Relaxed structures from a DFT study of Mn substituting for Rh at the coincidence interface of RhAl(110) with O-terminated α-quartz SiO2(0001)

They can include metastable forms and reference structures, such as a clean host or a free molecule. Learned potentials proposed many of the starting structures, and made any amorphous part.

A periodic cell (Al64MnRh63), relaxed in r2SCAN:
128
Lattice="11.9142 0 0 0 11.9142 0 0 0 11.9142" pbc="T T T"
Rh 2.999 0 0.001
Rh 5.956 0 0
Rh 8.912 0 0
Mn 11.912 -0.001 0
Rh 2.978 2.98 0.001
Rh 5.955 2.979 0
Rh 8.933 2.98 0
Rh 11.912 3.003 0
Rh 2.977 5.957 0
Rh 5.956 5.957 0.001
Rh 8.934 5.957 0
Rh 11.913 5.957 0
Rh -0.001 8.912 0.001
Rh 2.978 8.934 0.001
Rh 5.956 8.935 0.001
Rh 8.933 8.934 0
Al 1.447 1.45 1.449
Al 10.463 1.45 1.45
Al 10.463 10.464 1.45
Al 4.462 1.488 1.488
Al 7.449 1.488 1.488
Al 1.486 4.464 1.489
Al 4.464 4.465 1.489
Al 7.448 4.465 1.489
Al 10.425 4.464 1.488
Al 4.463 7.449 1.489
Al 7.448 7.449 1.489
Al 1.487 7.45 1.488
Al 10.425 7.451 1.488
Al 4.462 10.427 1.488
Al 7.45 10.427 1.488
Al 1.448 10.464 1.45
Rh 2.978 0 2.98
Rh 5.956 0 2.979
Rh 8.933 0 2.98
Rh 11.913 0 3.001
Rh 2.97 2.971 2.972
Rh 5.956 2.977 2.978
Rh 8.941 2.971 2.972
Rh 11.913 2.98 2.98
Rh 2.976 5.957 2.978
Rh 5.956 5.957 2.979
Rh 8.935 5.957 2.978
Rh 11.913 5.957 2.979
Rh 2.97 8.943 2.972
Rh 5.956 8.937 2.978
Rh 8.941 8.943 2.972
Rh 11.913 8.934 2.98
Al 1.485 1.488 4.464
Al 4.464 1.488 4.466
Al 7.447 1.488 4.466
Al 10.425 1.488 4.464
Al 1.486 4.465 4.466
Al 4.463 4.464 4.465
Al 7.448 4.464 4.465
Al 10.425 4.465 4.466
Al 1.487 7.449 4.466
Al 4.463 7.45 4.465
Al 10.425 7.449 4.466
Al 7.448 7.45 4.465
Al 1.486 10.427 4.464
Al 4.464 10.427 4.466
Al 7.447 10.427 4.466
Al 10.426 10.427 4.464
Rh 2.977 0 5.957
Rh 5.956 0 5.958
Rh 8.934 0 5.958
Rh 11.913 0 5.958
Rh 2.976 2.977 5.958
Rh 5.956 2.979 5.958
Rh 8.935 2.977 5.958
Rh 11.913 2.979 5.958
Rh 2.978 5.957 5.957
Rh 5.956 5.957 5.958
Rh 8.934 5.957 5.958
Rh 11.913 5.957 5.957
Rh 2.976 8.937 5.957
Rh 5.956 8.936 5.957
Rh 8.935 8.937 5.957
Rh 11.913 8.935 5.958
Al 4.464 1.488 7.449
Al 7.448 1.488 7.449
Al 1.486 4.465 7.449
Al 10.425 4.465 7.449
Al 1.487 7.449 7.449
Al 10.425 7.449 7.449
Al 4.464 10.427 7.449
Al 7.447 10.427 7.449
Al 1.486 1.487 7.451
Al 10.425 1.488 7.451
Al 4.463 4.464 7.45
Al 7.448 4.465 7.45
Al 4.463 7.45 7.45
Al 7.448 7.45 7.45
Al 1.486 10.427 7.451
Al 10.426 10.427 7.451
Rh 2.978 0 8.935
Rh 5.955 0 8.937
Rh 8.933 0 8.935
Rh 11.913 0 8.914
Rh 2.97 2.971 8.943
Rh 5.956 2.977 8.937
Rh 8.941 2.971 8.943
Rh 11.913 2.98 8.935
Rh 2.976 5.957 8.937
Rh 5.956 5.957 8.936
Rh 8.935 5.957 8.937
Rh 11.913 5.957 8.936
Rh 2.97 8.943 8.943
Rh 5.956 8.937 8.937
Rh 8.941 8.943 8.943
Rh 11.913 8.934 8.935
Al 4.462 1.488 10.427
Al 7.449 1.488 10.427
Al 1.486 4.464 10.427
Al 4.464 4.465 10.426
Al 7.447 4.465 10.426
Al 10.425 4.464 10.427
Al 4.463 7.449 10.426
Al 7.447 7.449 10.426
Al 1.487 7.45 10.427
Al 10.425 7.451 10.427
Al 4.462 10.427 10.427
Al 7.449 10.427 10.427
Al 1.448 1.45 10.465
Al 10.463 1.45 10.465
Al 1.448 10.464 10.465
Al 10.464 10.464 10.466

A periodic cell (Al61MnO72Rh60Si30, net moment 4.3 μB), relaxed in r2SCAN with the first 38 atoms held:
224
Lattice="0 8.4245 0 -14.8926 0 0 0.5693 0.2004 23.4122" pbc="T T T"
Al -10.177 3.389 0.026
Al -4.3 7.672 0.021
Rh -2.67 1.131 0.125
Al -13.15 7.569 0.123
Rh -14.691 1.071 0.217
Rh -8.863 1.084 0.192
Rh -11.723 1.167 0.22
Rh -5.828 1.233 0.186
Rh -11.788 5.259 0.218
Rh -14.634 5.407 0.199
Rh -8.808 5.444 0.193
Rh -5.75 5.397 0.224
Rh -2.781 5.425 0.198
Si -7.641 7.001 20.704
Si -2.621 7.114 20.727
Si -10.2 2.523 20.787
Si -0.187 2.791 20.788
Si -5.125 2.963 20.756
Si -12.622 6.789 20.821
O -1.437 8.027 21.31
O -3.936 3.695 21.536
O -11.61 2.44 21.59
O -14.025 6.661 21.62
O -8.972 6.839 21.62
O -6.437 7.47 21.654
O -1.427 2.673 21.831
O -6.325 2.757 21.832
O -9.073 2.814 21.922
O -14.063 3.468 21.922
O -3.625 6.866 21.979
O -11.574 7.216 22.04
Al -0.347 7.653 22.608
Al -12.498 3.417 22.828
Al -9.851 7.687 22.899
Al -3.614 3.521 23.243
Al -6.742 3.625 23.315
Al -0.682 3.595 23.274
Al -6.664 7.776 23.361
Al -1.285 1.244 2.147
Al -7.275 1.264 2.137
Al -4.251 1.273 2.084
Rh -2.765 3.343 2.113
Rh -14.69 3.368 2.133
Al -7.252 5.488 2.13
Al -1.294 5.476 2.118
Al -13.202 1.265 2.172
Al -10.225 1.254 2.176
Rh -11.706 3.35 2.187
Rh -8.716 3.379 2.159
Rh -5.752 3.376 2.157
Al -13.198 5.454 2.196
Al -10.229 5.483 2.17
Al -4.258 5.473 2.155
Rh -14.7 7.546 2.194
Rh -11.681 7.57 2.186
Rh -8.727 7.585 2.188
Rh -5.753 7.601 2.162
Rh -2.785 7.6 2.165
Al -13.199 3.367 4.223
Al -10.221 3.377 4.225
Al -7.229 3.382 4.224
Al -4.258 3.371 4.2
Al -1.278 3.37 4.19
Rh -2.771 5.47 4.245
Al -13.195 7.579 4.216
Al -7.248 7.594 4.222
Al -4.251 7.595 4.211
Al -1.295 7.578 4.228
Rh -14.685 1.261 4.261
Rh -11.704 1.269 4.288
Rh -8.727 1.291 4.28
Rh -5.751 1.276 4.253
Rh -2.775 1.281 4.253
Rh -14.691 5.475 4.277
Rh -11.703 5.484 4.286
Rh -8.721 5.484 4.279
Rh -5.752 5.497 4.266
Al -10.201 7.587 4.253
Rh -14.683 3.375 6.323
Rh -11.7 3.385 6.34
Rh -8.725 3.395 6.341
Rh -5.753 3.39 6.334
Rh -2.773 3.374 6.307
Rh -14.677 7.589 6.331
Rh -11.707 7.596 6.344
Rh -8.715 7.603 6.35
Rh -5.756 7.604 6.336
Rh -2.776 7.593 6.311
Al -13.19 1.267 6.381
Al -10.204 1.279 6.396
Al -7.233 1.279 6.386
Al -4.269 1.275 6.363
Al -1.281 1.267 6.362
Al -13.194 5.486 6.391
Al -10.212 5.489 6.392
Al -7.232 5.498 6.395
Al -4.258 5.489 6.365
Al -1.288 5.482 6.372
Rh -2.777 1.25 8.384
Rh -14.662 1.251 8.443
Rh -11.691 1.287 8.434
Al -13.195 3.382 8.426
Al -7.247 3.389 8.436
Al -4.283 3.386 8.417
Al -1.272 3.363 8.407
Rh -14.683 5.497 8.433
Rh -8.716 5.515 8.444
Rh -2.777 5.493 8.38
Al -10.226 7.6 8.438
Al -4.306 7.591 8.447
Al -1.241 7.59 8.434
Rh -8.716 1.277 8.453
Rh -5.745 1.275 8.456
Al -10.205 3.391 8.472
Rh -11.701 5.48 8.457
Rh -5.745 5.509 8.472
Al -13.2 7.585 8.486
Al -7.212 7.616 8.517
Rh -2.838 3.423 10.344
Rh -11.74 3.296 10.396
Rh -8.707 3.349 10.391
Rh -5.759 3.321 10.42
Rh 0.185 3.407 10.358
Rh -8.771 7.545 10.402
Rh -2.734 7.522 10.369
Rh -11.716 7.556 10.396
Rh 0.192 7.471 10.504
Rh -5.701 7.602 10.554
Al -13.2 1.238 10.712
Al -4.18 1.239 10.689
Al -10.233 1.325 10.698
Mn -1.32 1.276 10.678
Al -7.255 5.576 10.66
Al -1.322 5.386 10.822
Al -13.19 5.468 10.762
Al -10.167 5.471 10.778
Al -7.182 1.273 10.919
Al -4.231 5.532 10.891
O -9.836 0.311 12.125
O -12.632 4.489 12.175
O -7.049 4.635 12.173
O -13.421 1.522 12.43
O -4.063 1.4 12.549
O -10.359 5.653 12.521
O -7.574 1.451 12.643
Al -3.967 3.242 12.64
Al -1.832 7.378 12.586
O -4.56 5.093 12.701
O -1.393 5.61 12.731
O -5.479 7.604 12.803
O -0.298 8.11 12.91
Si -8.754 0.583 13.325
Si -11.477 4.8 13.3
Si -6.038 4.806 13.408
Si -4.507 0.169 13.531
Si -13.997 0.568 13.574
O -2.545 3.343 13.6
O -10.756 3.48 13.908
O -8.151 7.63 13.92
O -5.435 3.322 13.981
Si -1.618 4.569 13.978
O -3.014 7.782 14.011
O -12.815 8.044 14.157
O -0.219 3.985 14.523
O -12.212 5.52 14.55
O -9.538 1.278 14.563
O -6.777 5.503 14.655
O 0.249 1.373 14.818
O -4.928 0.928 14.906
O -2.307 5.491 15.127
Si -10.288 2.572 15.151
Si -7.713 6.752 15.182
Si -12.659 6.882 15.269
Si -5.349 2.414 15.381
Si -2.789 6.968 15.497
Si -0.176 2.729 15.553
O -11.607 2.197 16.014
O -6.798 2.416 16.027
O -9.066 6.331 15.976
O -14.091 6.722 16.011
O -1.631 2.535 16.22
O -9.258 3.296 16.181
O -4.218 6.938 16.175
O -4.229 3.062 16.342
O -6.784 7.532 16.255
O -11.546 7.239 16.378
O -1.642 7.677 16.371
O -14.011 3.091 16.701
Si -7.916 3.014 17.032
Si -10.104 6.978 17.046
Si -0.258 7.218 17.116
Si -5.457 7.339 17.145
Si -12.517 2.794 17.201
Si -2.849 2.918 17.195
O -7.406 4.408 17.649
O -9.608 8.415 17.582
O -11.945 4.182 17.779
O -5.154 0.318 17.877
O 0.286 8.495 17.942
O -2.536 4.303 17.969
O -0.528 5.991 18.122
O -8.108 1.977 18.25
O -5.576 6.148 18.216
O -2.991 1.739 18.279
O -10.222 6.017 18.349
O -12.575 1.715 18.398
Si -8.86 0.679 18.832
Si -6.473 4.965 18.845
Si -4.053 0.752 18.987
Si -11.115 4.842 18.991
Si -1.422 4.939 18.957
Si -13.611 0.682 19.059
O -5.546 3.783 19.419
O -0.458 3.773 19.544
O -3.304 7.836 19.457
O -7.828 8.064 19.49
O -10.198 3.74 19.714
O -12.715 7.94 19.713
O -9.898 1.147 19.991
O -7.366 5.548 20.045
O -12.141 5.43 20.112
O 0.43 1.425 20.215
O -4.723 1.474 20.246
O -2.108 5.675 20.202

A periodic cell (Al61MnO72Rh60Si30, net moment 4.5 μB), relaxed in r2SCAN with the first 38 atoms held:
224
Lattice="0 8.4245 0 -14.8926 0 0 0.5693 0.2004 23.4122" pbc="T T T"
Al -10.177 3.389 0.026
Al -4.3 7.672 0.021
Rh -2.67 1.131 0.125
Al -13.15 7.569 0.123
Rh -14.691 1.071 0.217
Rh -8.863 1.084 0.192
Rh -11.723 1.167 0.22
Rh -5.828 1.233 0.186
Rh -11.788 5.259 0.218
Rh -14.634 5.407 0.199
Rh -8.808 5.444 0.193
Rh -5.75 5.397 0.224
Rh -2.781 5.425 0.198
Si -7.641 7.001 20.704
Si -2.621 7.114 20.727
Si -10.2 2.523 20.787
Si -0.187 2.791 20.788
Si -5.125 2.963 20.756
Si -12.622 6.789 20.821
O -1.437 8.027 21.31
O -3.936 3.695 21.536
O -11.61 2.44 21.59
O -14.025 6.661 21.62
O -8.972 6.839 21.62
O -6.437 7.47 21.654
O -1.427 2.673 21.831
O -6.325 2.757 21.832
O -9.073 2.814 21.922
O -14.063 3.468 21.922
O -3.625 6.866 21.979
O -11.574 7.216 22.04
Al -0.347 7.653 22.608
Al -12.498 3.417 22.828
Al -9.851 7.687 22.899
Al -3.614 3.521 23.243
Al -6.742 3.625 23.315
Al -0.682 3.595 23.274
Al -6.664 7.776 23.361
Al -1.289 1.237 2.142
Al -7.279 1.26 2.138
Al -4.259 1.268 2.08
Rh -2.771 3.338 2.111
Rh -14.692 3.361 2.13
Al -7.256 5.483 2.129
Al -1.297 5.47 2.114
Al -10.227 1.249 2.175
Al -13.204 1.258 2.17
Rh -11.709 3.346 2.188
Rh -8.72 3.375 2.16
Rh -5.761 3.371 2.156
Al -13.2 5.449 2.193
Al -10.232 5.477 2.168
Al -4.265 5.467 2.151
Rh -14.704 7.542 2.19
Rh -11.684 7.565 2.187
Rh -8.732 7.581 2.188
Rh -5.76 7.596 2.161
Rh -2.792 7.595 2.164
Rh -2.79 1.272 4.242
Al -13.206 3.359 4.22
Al -10.225 3.368 4.225
Al -7.237 3.373 4.229
Al -4.274 3.363 4.192
Al -1.283 3.362 4.181
Rh -2.78 5.461 4.239
Al -13.204 7.571 4.213
Al -7.257 7.588 4.223
Al -4.266 7.587 4.204
Al -1.299 7.569 4.221
Rh -14.692 1.249 4.256
Rh -11.707 1.26 4.286
Rh -8.735 1.283 4.284
Rh -5.76 1.269 4.256
Rh -14.698 5.469 4.272
Rh -11.708 5.476 4.287
Rh -8.727 5.476 4.28
Rh -5.763 5.489 4.265
Al -10.203 7.58 4.251
Al -1.308 1.258 6.321
Rh -14.695 3.336 6.33
Rh -11.707 3.372 6.34
Rh -5.762 3.378 6.342
Rh -2.794 3.364 6.294
Al -1.298 5.468 6.348
Rh -11.714 7.586 6.341
Rh -5.767 7.593 6.338
Rh -2.794 7.578 6.301
Al -13.2 1.261 6.363
Al -10.22 1.269 6.411
Al -7.242 1.269 6.393
Al -4.281 1.263 6.371
Rh -8.737 3.383 6.351
Al -13.2 5.473 6.369
Al -10.211 5.478 6.388
Al -7.244 5.487 6.397
Al -4.282 5.477 6.353
Rh -14.689 7.608 6.358
Rh -8.727 7.596 6.356
Rh -2.721 1.236 8.378
Rh -11.773 1.268 8.434
Al -13.175 3.416 8.407
Al -7.256 3.379 8.447
Al -4.281 3.359 8.434
Al -1.333 3.411 8.364
Rh -14.682 5.464 8.399
Rh -2.814 5.472 8.372
Al -13.166 7.512 8.445
Al -1.304 7.503 8.396
Al -10.232 7.599 8.446
Al -4.316 7.585 8.448
Rh -8.731 1.266 8.462
Rh -5.748 1.26 8.462
Al -10.218 3.361 8.488
Rh -11.686 5.461 8.462
Rh -8.725 5.502 8.45
Rh -5.757 5.494 8.474
Al -7.221 7.603 8.523
Mn 0.161 1.245 8.631
Rh 0.148 3.373 10.29
Rh -11.788 3.249 10.408
Rh -8.718 3.334 10.402
Rh -5.742 3.295 10.423
Rh -2.798 3.432 10.363
Rh -8.78 7.54 10.408
Rh -2.73 7.475 10.361
Rh 0.193 7.487 10.394
Rh -11.746 7.576 10.398
Rh -5.695 7.604 10.555
Al -4.088 1.221 10.691
Rh -1.279 1.249 10.695
Al -10.252 1.314 10.714
Al -13.191 5.457 10.732
Al -7.258 5.57 10.658
Al -1.318 5.407 10.782
Al -10.182 5.457 10.759
Al -13.247 1.22 10.928
Al -7.185 1.261 10.936
Al -4.248 5.518 10.88
O -9.837 0.302 12.133
O -12.652 4.499 12.165
O -7.069 4.631 12.173
O -4.06 1.408 12.539
O -10.395 5.677 12.493
O -13.47 1.487 12.617
Al -1.696 7.477 12.579
O -7.584 1.453 12.656
Al -4 3.243 12.65
O -4.58 5.089 12.687
O -1.358 5.631 12.651
O -5.479 7.614 12.788
Si -8.767 0.589 13.34
Si -11.495 4.814 13.291
Si -6.053 4.805 13.404
O -0.27 7.982 13.361
Si -4.494 0.167 13.519
O -2.518 3.373 13.504
Si -13.977 0.543 13.8
O -10.748 3.502 13.889
Si -1.586 4.593 13.908
O -8.163 7.638 13.941
O -5.439 3.324 13.982
O -3.009 7.796 13.972
O -12.71 8.097 14.329
O -0.204 3.991 14.481
O -12.219 5.523 14.549
O -9.564 1.291 14.565
O -6.78 5.506 14.651
O -4.925 0.93 14.892
O 0.351 1.419 15.034
Si -10.307 2.594 15.146
O -2.287 5.504 15.058
Si -7.706 6.756 15.193
Si -12.634 6.853 15.346
Si -5.356 2.406 15.382
Si -2.767 6.977 15.45
Si -0.151 2.818 15.606
O -11.638 2.254 16.004
O -6.808 2.406 16.02
O -9.042 6.321 16.003
O -14.076 6.686 16.062
O -4.196 6.932 16.14
O -1.627 2.628 16.226
O -9.263 3.302 16.177
O -6.762 7.534 16.25
O -4.239 3.063 16.339
O -1.637 7.672 16.358
O -11.536 7.13 16.488
O -14.011 3.272 16.75
Si -7.92 3.018 17.026
Si -10.063 6.954 17.095
Si -0.267 7.214 17.126
Si -5.425 7.331 17.125
Si -12.527 2.856 17.209
Si -2.861 2.944 17.201
O -7.393 4.408 17.637
O -9.591 8.417 17.581
O -11.878 4.207 17.792
O -5.13 0.311 17.861
O -2.579 4.321 17.998
O 0.269 8.491 17.958
O -0.56 5.998 18.139
O -5.553 6.14 18.196
O -2.981 1.743 18.266
O -8.11 1.989 18.251
O -12.61 1.74 18.375
O -10.134 6.023 18.423
Si -8.854 0.687 18.834
Si -6.461 4.968 18.833
Si -4.04 0.754 18.978
Si -11.072 4.859 19.017
Si -1.442 4.939 18.971
Si -13.615 0.687 19.056
O -5.545 3.785 19.421
O -0.474 3.768 19.543
O -3.293 7.839 19.454
O -7.823 8.079 19.502
O -10.171 3.748 19.736
O -12.712 7.949 19.716
O -9.904 1.15 19.985
O -7.356 5.559 20.03
O -12.127 5.434 20.118
O 0.436 1.426 20.224
O -4.717 1.478 20.234
O -2.111 5.667 20.229

A periodic cell (Al61MnO72Rh60Si30, net moment 4.2 μB), relaxed in r2SCAN with the first 38 atoms held:
224
Lattice="0 8.4245 0 -14.8926 0 0 0.5693 0.2004 23.4122" pbc="T T T"
Al -10.177 3.389 0.026
Al -4.3 7.672 0.021
Rh -2.67 1.131 0.125
Al -13.15 7.569 0.123
Rh -14.691 1.071 0.217
Rh -8.863 1.084 0.192
Rh -11.723 1.167 0.22
Rh -5.828 1.233 0.186
Rh -11.788 5.259 0.218
Rh -14.634 5.407 0.199
Rh -8.808 5.444 0.193
Rh -5.75 5.397 0.224
Rh -2.781 5.425 0.198
Si -7.641 7.001 20.704
Si -2.621 7.114 20.727
Si -10.2 2.523 20.787
Si -0.187 2.791 20.788
Si -5.125 2.963 20.756
Si -12.622 6.789 20.821
O -1.437 8.027 21.31
O -3.936 3.695 21.536
O -11.61 2.44 21.59
O -14.025 6.661 21.62
O -8.972 6.839 21.62
O -6.437 7.47 21.654
O -1.427 2.673 21.831
O -6.325 2.757 21.832
O -9.073 2.814 21.922
O -14.063 3.468 21.922
O -3.625 6.866 21.979
O -11.574 7.216 22.04
Al -0.347 7.653 22.608
Al -12.498 3.417 22.828
Al -9.851 7.687 22.899
Al -3.614 3.521 23.243
Al -6.742 3.625 23.315
Al -0.682 3.595 23.274
Al -6.664 7.776 23.361
Al -1.288 1.241 2.143
Al -7.279 1.262 2.134
Al -4.254 1.271 2.082
Rh -2.769 3.341 2.119
Rh -14.693 3.367 2.132
Al -7.253 5.486 2.129
Al -1.297 5.474 2.118
Al -13.201 1.262 2.166
Al -10.226 1.251 2.176
Rh -11.707 3.348 2.185
Rh -8.718 3.377 2.159
Rh -5.755 3.374 2.16
Al -13.2 5.452 2.194
Al -10.231 5.48 2.166
Al -4.261 5.47 2.155
Rh -14.705 7.542 2.193
Rh -11.683 7.567 2.184
Rh -8.73 7.582 2.187
Rh -5.754 7.598 2.165
Rh -2.79 7.599 2.174
Rh -14.682 1.255 4.247
Al -13.198 3.364 4.216
Al -10.225 3.371 4.224
Al -7.235 3.378 4.225
Al -4.264 3.368 4.204
Al -1.284 3.368 4.188
Al -13.196 7.574 4.21
Al -7.256 7.589 4.22
Al -4.253 7.591 4.22
Al -1.303 7.573 4.231
Rh -11.707 1.264 4.286
Rh -8.731 1.286 4.281
Rh -5.76 1.272 4.252
Rh -2.781 1.278 4.262
Rh -14.698 5.472 4.278
Rh -11.705 5.479 4.282
Rh -8.727 5.479 4.278
Rh -5.756 5.493 4.272
Rh -2.778 5.467 4.261
Al -10.204 7.583 4.251
Al -4.293 1.271 6.343
Al -1.257 1.265 6.314
Rh -2.781 3.339 6.349
Rh -14.683 3.37 6.311
Rh -11.707 3.377 6.34
Rh -8.734 3.386 6.345
Rh -5.762 3.382 6.34
Rh -14.679 7.582 6.325
Rh -11.713 7.591 6.343
Rh -5.765 7.596 6.337
Al -13.192 1.262 6.379
Al -10.214 1.272 6.397
Al -7.239 1.272 6.394
Al -13.187 5.48 6.377
Al -10.219 5.482 6.391
Al -7.253 5.49 6.388
Al -4.266 5.484 6.361
Al -1.296 5.479 6.364
Rh -8.723 7.598 6.353
Rh -2.778 7.628 6.374
Rh 0.169 1.25 8.415
Rh -11.707 1.279 8.438
Al -13.201 3.364 8.429
Al -7.273 3.368 8.441
Al -4.325 3.439 8.427
Al -1.247 3.42 8.379
Rh -14.66 5.482 8.419
Rh -8.733 5.506 8.448
Rh -2.795 5.479 8.388
Al -4.372 7.521 8.443
Al -1.192 7.521 8.445
Al -10.242 7.59 8.444
Mn -2.745 1.235 8.529
Rh -8.725 1.268 8.454
Rh -5.692 1.265 8.46
Al -10.223 3.384 8.48
Rh -11.71 5.47 8.456
Rh -5.792 5.49 8.473
Al -13.205 7.59 8.478
Al -7.236 7.62 8.521
Rh -2.833 3.403 10.337
Rh 0.131 3.394 10.341
Rh -2.775 7.468 10.33
Rh -11.77 3.277 10.404
Rh -8.726 3.331 10.397
Rh -5.77 3.287 10.425
Rh -8.79 7.544 10.408
Rh -11.747 7.551 10.395
Rh 0.182 7.437 10.512
Rh -1.436 1.243 10.607
Rh -5.724 7.592 10.556
Al -13.285 1.227 10.71
Al -10.263 1.31 10.708
Al -7.29 5.565 10.667
Al -4.194 1.207 10.77
Al -13.207 5.437 10.774
Al -1.318 5.387 10.796
Al -10.194 5.462 10.762
Al -4.297 5.493 10.848
Al -7.217 1.254 10.926
O -9.852 0.311 12.14
O -12.629 4.479 12.19
O -7.09 4.623 12.18
O -13.428 1.487 12.43
O -10.362 5.658 12.505
O -4.092 1.405 12.587
Al -1.784 7.46 12.557
O -7.583 1.444 12.654
Al -4.009 3.24 12.657
O -4.598 5.072 12.669
O -1.471 5.635 12.671
O -5.474 7.593 12.825
O -0.21 7.975 13.017
Si -8.768 0.585 13.336
Si -11.473 4.813 13.304
Si -6.068 4.8 13.405
Si -4.517 0.163 13.563
Si -13.974 0.554 13.604
O -2.563 3.365 13.563
O -10.747 3.502 13.923
Si -1.638 4.595 13.934
O -8.166 7.63 13.932
O -5.453 3.324 13.992
O -2.998 7.811 13.995
O -12.752 8.111 14.232
O -0.236 4.009 14.473
O -12.206 5.553 14.541
O -9.543 1.288 14.574
O -6.788 5.503 14.656
O 0.234 1.397 14.803
O -4.937 0.929 14.932
O -2.309 5.507 15.099
Si -10.293 2.582 15.162
Si -7.719 6.753 15.19
Si -12.644 6.9 15.293
Si -5.36 2.418 15.397
Si -0.184 2.764 15.52
Si -2.779 6.983 15.478
O -11.616 2.208 16.016
O -6.81 2.415 16.037
O -9.065 6.327 15.99
O -14.087 6.729 16.011
O -4.214 6.951 16.149
O -1.637 2.572 16.196
O -9.267 3.301 16.2
O -4.238 3.075 16.345
O -6.782 7.53 16.257
O -11.547 7.215 16.428
O -1.64 7.681 16.367
O -14.016 3.134 16.666
Si -7.922 3.02 17.045
Si -10.094 6.972 17.07
Si -0.258 7.219 17.114
Si -5.447 7.339 17.136
Si -12.534 2.814 17.193
Si -2.85 2.928 17.187
O -7.402 4.414 17.649
O -9.598 8.415 17.588
O -11.947 4.194 17.779
O -5.147 0.317 17.873
O 0.278 8.493 17.947
O -2.541 4.307 17.972
O -0.53 5.988 18.116
O -5.559 6.144 18.203
O -2.984 1.737 18.261
O -8.108 1.986 18.265
O -12.605 1.733 18.388
O -10.2 6.013 18.374
Si -8.857 0.682 18.84
Si -6.463 4.969 18.841
Si -4.044 0.755 18.98
Si -11.114 4.843 18.994
Si -1.422 4.939 18.957
Si -13.617 0.683 19.06
O -5.543 3.785 19.419
O -0.459 3.771 19.541
O -3.298 7.839 19.455
O -7.823 8.069 19.495
O -10.2 3.735 19.711
O -12.714 7.945 19.713
O -9.901 1.144 19.995
O -7.357 5.554 20.039
O -12.142 5.429 20.114
O 0.428 1.422 20.222
O -4.715 1.479 20.238
O -2.105 5.676 20.203
